Relaxed surfaces of TaSiRu2 (Fm-3m)

Miller indices refer to the conventional cell with roughly a = 6.1 Å. A slab's termination, or an adsorbate's site, needn't be the most stable one. Unless it was free, the lattice is the bulk crystal's, which may come from another functional.

A (211) slab (20 Ru, 10 Si and 10 Ta atoms, net moment 2 μB), relaxed in r2SCAN with the first 16 atoms held:
40
Lattice="4.3796 0 0 0 10.5774 0 0 0 25.9476" pbc="T T F"
Ru 0 2.341 11.133
Si 0 4.985 11.133
Ru 0 7.63 11.133
Ta 0 10.274 11.133
Ru 2.19 0.528 12.36
Ta 2.19 3.172 12.36
Ru 2.19 5.816 12.36
Si 2.19 8.461 12.36
Si 0 1.359 13.588
Ru 0 4.003 13.588
Ta 0 6.647 13.588
Ru 0 9.292 13.588
Ru 2.19 2.189 14.815
Si 2.19 4.834 14.815
Ru 2.19 7.478 14.815
Ta 2.19 10.123 14.815
Ta 2.19 10.147 7.508
Ru 2.19 2.283 7.65
Si 2.19 4.826 7.632
Ru 2.19 7.576 7.647
Si 0 8.413 8.366
Ta 0 3.162 8.48
Ru 0 0.367 8.68
Ru 0 5.68 8.795
Si 2.19 1.439 9.836
Ta 2.19 6.722 9.847
Ru 2.19 4.048 10.009
Ru 2.19 9.378 9.958
Ru 0 5.771 15.938
Ru 0 0.441 15.989
Ta 0 3.097 16.1
Si 0 8.38 16.111
Ru 2.19 4.139 17.153
Ru 2.19 9.452 17.268
Ta 2.19 6.657 17.468
Si 2.19 1.407 17.581
Ru 0 2.243 18.301
Si 0 4.994 18.315
Ru 0 7.536 18.298
Ta 0 10.25 18.44
